Relaxed crystal structures

Mo2ReO6 (P42/mnm), relaxed in r2SCAN:
{"group": "P4_2/mnm", "cell": {"a": 4.912, "c": 8.067}, "sites": [["Re", "2a", 0, 0, 0], ["Mo", "4e", 0, 0, 0.3366], ["O", "4f", 0.2782, 0.2782, 0], ["O", "8j", 0.2818, 0.2818, 0.3363]]}

LiMo2O4 (P21/c), relaxed in r2SCAN:
{"group": "P2_1/c", "cell": {"a": 5.553, "b": 5.086, "c": 5.775, "beta": 121.03}, "sites": [["Li", "2c", 0, 0.5, 0], ["Mo", "4e", 0.2376, 0.9911, 0.0267], ["O", "4e", 0.1187, 0.2003, 0.255], ["O", "4e", 0.3755, 0.6774, 0.2791]]}

NbMo2O6 (P42/mnm), relaxed in PBEsol:
{"group": "P4_2/mnm", "cell": {"a": 4.891, "c": 8.419}, "sites": [["Nb", "2a", 0, 0, 0], ["Mo", "4e", 0, 0, 0.3496], ["O", "4f", 0.281, 0.281, 0], ["O", "8j", 0.2937, 0.2937, 0.3309]]}

GaMo2O6 (P42/mnm), relaxed in PBEsol:
{"group": "P4_2/mnm", "cell": {"a": 4.699, "c": 8.576}, "sites": [["Ga", "2a", 0, 0, 0], ["Mo", "4e", 0, 0, 0.3508], ["O", "4f", 0.2791, 0.2791, 0], ["O", "8j", 0.2907, 0.2907, 0.3294]]}

NaCaMo2O6 (Pmc21), relaxed in r2SCAN:
{"group": "Pmc2_1", "cell": {"a": 7.751, "b": 5.419, "c": 5.488}, "sites": [["Ca", "2a", 0, 0.7401, 0.04], ["Na", "2b", 0.5, 0.7531, 0.9756], ["Mo", "4c", 0.7446, 0.754, 0.5], ["O", "2a", 0, 0.8242, 0.4836], ["O", "2b", 0.5, 0.6903, 0.511], ["O", "4c", 0.7916, 0.4653, 0.2834], ["O", "4c", 0.7203, 0.0353, 0.7166]]}

Mo2O5 (Cmmm), relaxed in PBEsol:
{"group": "Cmmm", "cell": {"a": 3.711, "b": 12.939, "c": 3.77}, "sites": [["Mo", "4i", 0, 0.1431, 0], ["O", "2a", 0, 0, 0], ["O", "4i", 0, 0.3097, 0], ["O", "4j", 0, 0.1446, 0.5]]}

Mo3O7 (I-4m2), relaxed in PBEsol:
{"group": "I-4m2", "cell": {"a": 3.86, "c": 16.234}, "sites": [["Mo", "4e", 0, 0, 0.114], ["Mo", "2c", 0, 0.5, 0.25], ["O", "2a", 0, 0, 0], ["O", "4e", 0, 0, 0.2484], ["O", "4f", 0, 0.5, 0.1213], ["O", "4f", 0, 0.5, 0.8824]]}

Mo2O5 (I41/amd), relaxed in r2SCAN:
{"group": "I4_1/amd", "origin": 1, "cell": {"a": 3.823, "c": 24.614}, "sites": [["Mo", "8e", 0, 0, 0.0749], ["O", "4a", 0, 0, 0], ["O", "8e", 0, 0, 0.1649], ["O", "8e", 0, 0, 0.3267]]}

NaMo2O4 (Pm), relaxed in PBEsol:
{"group": "Pm", "cell": {"a": 4.904, "b": 2.874, "c": 6.153, "beta": 106.48}, "sites": [["Na", "1a", 0.5, 0, 0.5], ["Mo", "1a", -0.0142, 0, 0.0029], ["Mo", "1b", 0.3951, 0.5, -0.0211], ["O", "1b", 0.194, 0.5, 0.2304], ["O", "1a", 0.6655, 0, 0.1648], ["O", "1a", 0.2005, 0, 0.7555], ["O", "1b", 0.7126, 0.5, 0.809]]}
